Relaxed structures: Sr2Zn2Sb2O

One point defect at a time was put into Sr2Zn2Sb2O: Sr vacancy (6-fold site); Sr vacancy (3-fold site); Sr interstitial. The perfect cell has 42 atoms. Its lattice was held, and the atoms relaxed.

A neutral Sr vacancy (6-fold site) in Sr2Zn2Sb2O (P63/mmc), 42-atom cell, relaxed in r2SCAN:
{"group": "P-31m", "cell": {"a": 7.722, "c": 19.674}, "sites": [["O", "6k", 0, 0.3325, 0.2514], ["Sb", "6k", 0, 0.329, 0.8906], ["Sb", "6k", 0, 0.3337, 0.6088], ["Sr", "1b", 0, 0, 0.5], ["Sr", "2c", "1/3", "2/3", 0], ["Sr", "2d", "1/3", "2/3", 0.5], ["Sr", "2e", 0, 0, 0.2469], ["Sr", "4h", "1/3", "2/3", 0.2484], ["Zn", "6k", 0, 0.3326, 0.3518], ["Zn", "6k", 0, 0.3377, 0.1477]]}

A neutral Sr vacancy (6-fold site) in Sr2Zn2Sb2O (P63/mmc), 42-atom cell, relaxed in PBEsol:
{"group": "P-31m", "cell": {"a": 7.652, "c": 19.451}, "sites": [["O", "6k", 0, 0.3327, 0.2509], ["Sb", "6k", 0, 0.3269, 0.8925], ["Sb", "6k", 0, 0.3337, 0.608], ["Sr", "1b", 0, 0, 0.5], ["Sr", "2c", "1/3", "2/3", 0], ["Sr", "2d", "1/3", "2/3", 0.5], ["Sr", "2e", 0, 0, 0.2459], ["Sr", "4h", "1/3", "2/3", 0.2478], ["Zn", "6k", 0, 0.3325, 0.3524], ["Zn", "6k", 0, 0.3395, 0.146]]}

A neutral Sr vacancy (6-fold site) in Sr2Zn2Sb2O (P63/mmc), 42-atom cell, relaxed in r2SCAN+D3(BJ)-ATM:
{"group": "P-31m", "cell": {"a": 7.691, "c": 19.54}, "sites": [["O", "6k", 0, 0.3327, 0.2511], ["Sb", "6k", 0, 0.328, 0.8914], ["Sb", "6k", 0, 0.3336, 0.6087], ["Sr", "1b", 0, 0, 0.5], ["Sr", "2c", "1/3", "2/3", 0], ["Sr", "2d", "1/3", "2/3", 0.5], ["Sr", "2e", 0, 0, 0.2464], ["Sr", "4h", "1/3", "2/3", 0.2481], ["Zn", "6k", 0, 0.3326, 0.352], ["Zn", "6k", 0, 0.3382, 0.1469]]}

A neutral Sr vacancy (3-fold site) in Sr2Zn2Sb2O (P63/mmc), 42-atom cell, spin-polarized, relaxed in r2SCAN:
{"group": "P-62m", "cell": {"a": 7.722, "c": 19.674}, "sites": [["O", "3f", 0, 0.3338, 0], ["O", "3g", 0, 0.6334, 0.5], ["Sb", "6i", 0, 0.3413, 0.3597], ["Sb", "6i", 0, 0.6677, 0.1401], ["Sr", "1a", 0, 0, 0], ["Sr", "2c", "1/3", "2/3", 0], ["Sr", "2d", "1/3", "2/3", 0.5], ["Sr", "2e", 0, 0, 0.2547], ["Sr", "4h", "1/3", "2/3", 0.2511], ["Zn", "6i", 0, 0.334, 0.102], ["Zn", "6i", 0, 0.7011, 0.4064]]}

A neutral Sr vacancy (3-fold site) in Sr2Zn2Sb2O (P63/mmc), 42-atom cell, spin-polarized, relaxed in PBEsol:
{"group": "P-62m", "cell": {"a": 7.652, "c": 19.451}, "sites": [["O", "3f", 0, 0.3339, 0], ["O", "3g", 0, 0.6306, 0.5], ["Sb", "6i", 0, 0.3429, 0.359], ["Sb", "6i", 0, 0.6683, 0.1414], ["Sr", "1a", 0, 0, 0], ["Sr", "2c", "1/3", "2/3", 0], ["Sr", "2d", "1/3", "2/3", 0.5], ["Sr", "2e", 0, 0, 0.256], ["Sr", "4h", "1/3", "2/3", 0.2512], ["Zn", "6i", 0, 0.3345, 0.1032], ["Zn", "6i", 0, 0.6987, 0.4051]]}

A neutral Sr vacancy (3-fold site) in Sr2Zn2Sb2O (P63/mmc), 42-atom cell, spin-polarized, relaxed in r2SCAN+D3(BJ)-ATM:
{"group": "P-62m", "cell": {"a": 7.691, "c": 19.54}, "sites": [["O", "3f", 0, 0.3659, 0], ["O", "3g", 0, 0.6662, 0.5], ["Sb", "6i", 0, 0.3322, 0.3596], ["Sb", "6i", 0, 0.6583, 0.1405], ["Sr", "1b", 0, 0, 0.5], ["Sr", "2c", "1/3", "2/3", 0], ["Sr", "2d", "1/3", "2/3", 0.5], ["Sr", "2e", 0, 0, 0.2454], ["Sr", "4h", "1/3", "2/3", 0.249], ["Zn", "6i", 0, 0.2986, 0.094], ["Zn", "6i", 0, 0.6659, 0.3976]]}

A neutral Sr interstitial in Sr2Zn2Sb2O (P63/mmc), 42-atom cell, spin-polarized, relaxed in r2SCAN:
{"group": "P-62m", "cell": {"a": 7.722, "c": 19.674}, "sites": [["O", "1b", 0, 0, 0.5], ["O", "2d", "1/3", "2/3", 0.5], ["O", "3f", 0, 0.7026, 0], ["Sb", "2e", 0, 0, 0.1587], ["Sb", "4h", "1/3", "2/3", 0.135], ["Sb", "6i", 0, 0.6683, 0.3611], ["Sr", "1a", 0, 0, 0], ["Sr", "3f", 0, 0.3994, 0], ["Sr", "3g", 0, 0.3333, 0.5], ["Sr", "6i", 0, 0.3441, 0.2541], ["Zn", "2e", 0, 0, 0.3979], ["Zn", "4h", "1/3", "2/3", 0.3979], ["Zn", "6i", 0, 0.6818, 0.1128]]}

A neutral Sr interstitial in Sr2Zn2Sb2O (P63/mmc), 42-atom cell, spin-polarized, relaxed in PBEsol:
{"group": "P-62m", "cell": {"a": 7.652, "c": 19.451}, "sites": [["O", "1b", 0, 0, 0.5], ["O", "2d", "1/3", "2/3", 0.5], ["O", "3f", 0, 0.7021, 0], ["Sb", "2e", 0, 0, 0.1601], ["Sb", "4h", "1/3", "2/3", 0.1355], ["Sb", "6i", 0, 0.6688, 0.3601], ["Sr", "1a", 0, 0, 0], ["Sr", "3f", 0, 0.399, 0], ["Sr", "3g", 0, 0.3334, 0.5], ["Sr", "6i", 0, 0.345, 0.254], ["Zn", "2e", 0, 0, 0.3968], ["Zn", "4h", "1/3", "2/3", 0.3966], ["Zn", "6i", 0, 0.6822, 0.1133]]}

A neutral Sr interstitial in Sr2Zn2Sb2O (P63/mmc), 42-atom cell, spin-polarized, relaxed in r2SCAN+D3(BJ)-ATM:
{"group": "P-62m", "cell": {"a": 7.691, "c": 19.54}, "sites": [["O", "1a", 0, 0, 0], ["O", "2c", "1/3", "2/3", 0], ["O", "3g", 0, 0.2978, 0.5], ["Sb", "2e", 0, 0, 0.3408], ["Sb", "4h", "1/3", "2/3", 0.3648], ["Sb", "6i", 0, 0.3315, 0.1391], ["Sr", "1b", 0, 0, 0.5], ["Sr", "3f", 0, 0.6667, 0], ["Sr", "3g", 0, 0.6016, 0.5], ["Sr", "6i", 0, 0.6554, 0.2461], ["Zn", "2e", 0, 0, 0.1026], ["Zn", "4h", "1/3", "2/3", 0.1026], ["Zn", "6i", 0, 0.3182, 0.387]]}
